Relaxed structures: Pn-3m Ag2O(110) on Pm-3m LaAlO3(110)

2 cells of Ag2O(110) on 3 of LaAlO3(110), with [1-10] along [1-11]; the film is strained by −2.2% and −2.2% in the plane and +4.5% along its normal. The learned potential PET-MAD placed the film on the substrate, for up to three pairs of terminations. DFT then relaxed up to 6 Å on each side of the interface, with the rest of the substrate held and the rest of the film rigid, and the same atoms of each slab alone.

The interface (56 Ag, 21 Al, 21 La and 91 O atoms), relaxed in r2SCAN+rVV10:
189
Lattice="3.7748 5.3384 0 -7.5497 5.3384 0 0 0 56" pbc="T T F"
O -5.662 4.324 7.185
O -1.887 4.324 7.185
O 1.888 4.324 7.185
O 0.001 2.528 8.086
O -3.774 7.867 8.086
O 0.001 7.867 8.086
La -3.774 5.275 8.15
La 0.001 5.275 8.15
La -3.774 10.614 8.15
Al -1.886 2.825 8.259
Al 1.889 2.824 8.259
Al -1.886 8.163 8.259
O -5.661 6.617 9.394
O -1.886 6.617 9.394
O 1.889 6.617 9.394
O -1.887 3.895 9.711
O 1.887 3.895 9.711
O -1.887 9.234 9.711
O 0 0.019 10.87
La -0.002 2.647 10.895
Al -5.661 5.342 10.869
Al -1.886 5.342 10.869
Al 1.888 5.342 10.869
O -3.774 5.357 10.87
O 0 5.357 10.87
La -3.777 7.986 10.895
La -0.002 7.985 10.895
O -1.887 1.38 12.163
O -5.662 6.718 12.163
O -1.887 6.718 12.163
O -5.66 4.064 12.278
O -1.885 4.064 12.278
O 1.889 4.064 12.278
La 0 0 13.546
O -3.775 2.669 13.546
Al -1.887 2.669 13.546
O 0 2.669 13.546
Al 1.887 2.669 13.546
La -3.775 5.338 13.546
La 0 5.338 13.546
O -3.775 8.008 13.546
Al -1.887 8.008 13.546
O -1.887 1.335 14.88
O -5.662 4.004 14.88
O -1.887 4.004 14.88
O 1.887 4.004 14.88
O -5.662 6.673 14.88
O -1.887 6.673 14.88
O 0 0 16.215
La -3.775 2.669 16.215
La 0 2.669 16.215
Al -5.662 5.338 16.215
O -3.775 5.338 16.215
Al -1.887 5.338 16.215
O 0 5.338 16.215
Al 1.887 5.338 16.215
La -3.775 8.008 16.215
O -1.887 1.335 17.549
O -5.662 4.004 17.549
O -1.887 4.004 17.549
O 1.887 4.004 17.549
O -5.662 6.673 17.549
O -1.887 6.673 17.549
La 0 0 18.884
O -3.775 2.669 18.884
Al -1.887 2.669 18.884
O 0 2.669 18.884
Al 1.887 2.669 18.884
La -3.775 5.338 18.884
La 0 5.338 18.884
O -3.775 8.008 18.884
Al -1.887 8.008 18.884
O -1.89 4.081 20.141
O -5.656 4.065 20.158
O 1.882 4.064 20.154
O -1.886 1.407 20.298
O -5.646 6.725 20.289
O -1.906 6.74 20.311
O -0.009 0.033 21.526
La -3.769 2.669 21.527
La 0.006 2.662 21.513
O 0.008 5.387 21.537
La -3.787 7.989 21.523
Al -5.672 5.324 21.579
O -3.777 5.337 21.598
Al -1.875 5.331 21.589
Al 1.883 5.336 21.583
O -1.815 3.86 22.681
O 1.894 3.868 22.716
O -1.965 9.211 22.733
O -5.681 6.528 23.097
O -1.887 6.498 23.15
O 1.896 6.509 23.134
Al -1.867 2.778 24.076
Al 1.848 2.757 24.103
O 0.022 7.986 24.078
Al -1.878 8.066 24.102
O -0.006 2.541 24.254
O -3.803 7.843 24.267
La -3.817 5.264 24.413
La -3.763 10.619 24.367
La 0.015 5.331 24.468
O -5.677 4.024 25.336
O -1.888 4.147 25.297
O 1.889 4.092 25.333
O -0.056 6.649 26.559
O 0.136 0.391 26.733
Ag -4.134 8.288 26.71
O -4.038 5.893 26.883
Ag -2.366 3.002 27.125
Ag -2.01 6.293 27.155
Ag 0.3 2.306 27.448
Ag -5.011 3.761 27.436
Ag 1.826 5.532 27.407
O 0.469 4.132 28.299
Ag -4.915 6.542 28.695
Ag -3.449 10.11 28.681
Ag -0.084 7.006 29.065
Ag -1.254 4.317 29.297
O -2.88 8.848 30.295
Ag -4.675 4.045 30.381
O -5.979 7.309 30.357
Ag -0.469 1.537 30.541
Ag 1.567 4.095 30.542
O 1.349 6.206 30.543
Ag -2.657 6.788 30.487
O -2.765 4.707 30.635
Ag -1.568 4.056 32.206
Ag -5.343 6.725 32.206
Ag 0.309 6.726 32.212
Ag -3.466 9.395 32.212
Ag -0.633 1.39 33.954
O -0.7 3.437 33.956
Ag -4.408 4.059 33.954
Ag 1.255 4.054 33.958
O 3.207 4.679 33.958
O -4.474 6.106 33.956
Ag -2.52 6.723 33.958
O -0.568 7.348 33.958
Ag -1.579 4.057 35.704
Ag -5.354 6.726 35.704
Ag 0.319 6.725 35.699
Ag -3.456 9.394 35.699
Ag 1.255 4.059 37.447
O 1.188 6.106 37.449
Ag -2.52 6.728 37.447
O -2.587 8.776 37.449
Ag -0.632 1.384 37.45
O 1.319 2.01 37.45
Ag -4.407 4.054 37.45
O -2.455 4.679 37.45
Ag -1.568 4.056 39.191
Ag -5.343 6.725 39.191
Ag 0.309 6.726 39.197
Ag -3.466 9.395 39.197
Ag -0.633 1.39 40.939
O -0.7 3.437 40.941
Ag -4.408 4.059 40.939
Ag 1.255 4.054 40.943
O 3.207 4.679 40.943
O -4.474 6.106 40.941
Ag -2.52 6.723 40.943
O -0.568 7.348 40.943
Ag -1.579 4.057 42.689
Ag -5.354 6.726 42.689
Ag 0.319 6.725 42.684
Ag -3.456 9.394 42.684
O 1.183 6.118 44.447
O -2.592 8.787 44.447
Ag -0.615 1.376 44.451
O 1.356 1.993 44.457
Ag -4.39 4.045 44.451
Ag 1.28 4.056 44.454
O -2.419 4.662 44.457
Ag -2.495 6.726 44.454
Ag -1.409 3.934 46.119
Ag -5.184 6.603 46.119
Ag 0.279 6.762 46.199
Ag -3.496 9.431 46.199
Ag -0.839 1.36 47.721
Ag -4.614 4.029 47.721
Ag 1.217 4.3 47.701
Ag -2.558 6.969 47.701
O 3.202 4.694 47.947
O -0.573 7.363 47.947
O -0.635 3.408 48.008
O -4.41 6.077 48.008
Ag -2.249 4.579 48.816
Ag -6.024 7.249 48.816

The strained slab of Pn-3m Ag2O(110) alone (56 Ag and 28 O atoms), relaxed in r2SCAN+rVV10:
84
Lattice="3.7748 5.3384 0 -7.5497 5.3384 0 0 0 35.84" pbc="T T F"
Ag -2.554 2.643 6.837
Ag -4.466 8.013 6.831
O -0.629 3.57 7.091
O 3.297 4.801 7.078
O -4.662 5.884 7.093
O -0.729 7.105 7.092
Ag -0.08 1.524 7.343
Ag -5.007 3.82 7.334
Ag 1.188 4.62 7.346
Ag -2.556 6.081 7.335
Ag -1.359 4.006 9.015
Ag -5.291 6.437 9.026
Ag -0.007 6.696 9.027
Ag -3.606 9.607 9.007
Ag -0.652 1.437 10.673
O 1.339 2.013 10.661
Ag -4.469 3.966 10.677
Ag 1.275 4.081 10.672
O -2.497 4.6 10.662
O 1.15 6.15 10.676
Ag -2.626 6.67 10.673
O -2.69 8.74 10.67
Ag -1.614 4.049 12.428
Ag -5.389 6.718 12.428
Ag 0.263 6.719 12.434
Ag -3.511 9.388 12.434
Ag -0.678 1.383 14.176
O -0.745 3.43 14.178
Ag 1.21 4.047 14.18
Ag -4.453 4.052 14.176
O 3.162 4.672 14.18
O -4.52 6.1 14.178
Ag -2.565 6.716 14.18
O -0.613 7.342 14.18
Ag -1.624 4.05 15.926
Ag -5.399 6.719 15.926
Ag 0.274 6.718 15.921
Ag -3.501 9.388 15.921
Ag -0.678 1.378 17.672
O 1.274 2.003 17.672
Ag -4.452 4.047 17.672
Ag 1.21 4.052 17.669
O -2.501 4.672 17.672
O 1.143 6.1 17.671
Ag -2.565 6.721 17.669
O -2.632 8.769 17.671
Ag -1.614 4.049 19.413
Ag -5.389 6.718 19.413
Ag 0.263 6.719 19.419
Ag -3.511 9.388 19.419
Ag -0.678 1.383 21.161
O -0.745 3.43 21.163
Ag 1.21 4.047 21.165
Ag -4.453 4.052 21.161
O 3.162 4.672 21.165
O -4.52 6.1 21.163
Ag -2.565 6.716 21.165
O -0.613 7.342 21.165
Ag -1.624 4.05 22.911
Ag -5.399 6.719 22.911
Ag 0.274 6.718 22.906
Ag -3.501 9.388 22.906
Ag -0.66 1.369 24.674
O 1.31 1.986 24.679
Ag -4.435 4.038 24.674
Ag 1.234 4.05 24.676
O -2.464 4.655 24.679
O 1.138 6.111 24.669
Ag -2.54 6.719 24.676
O -2.637 8.78 24.669
Ag -1.454 3.927 26.341
Ag -5.229 6.596 26.341
Ag 0.234 6.755 26.421
Ag -3.541 9.424 26.421
Ag -0.884 1.353 27.943
Ag -4.659 4.023 27.943
Ag 1.172 4.293 27.923
Ag -2.603 6.962 27.923
O -0.68 3.401 28.23
O 3.157 4.687 28.169
O -4.455 6.07 28.23
O -0.618 7.356 28.169
Ag -2.295 4.573 29.038
Ag -6.069 7.242 29.038
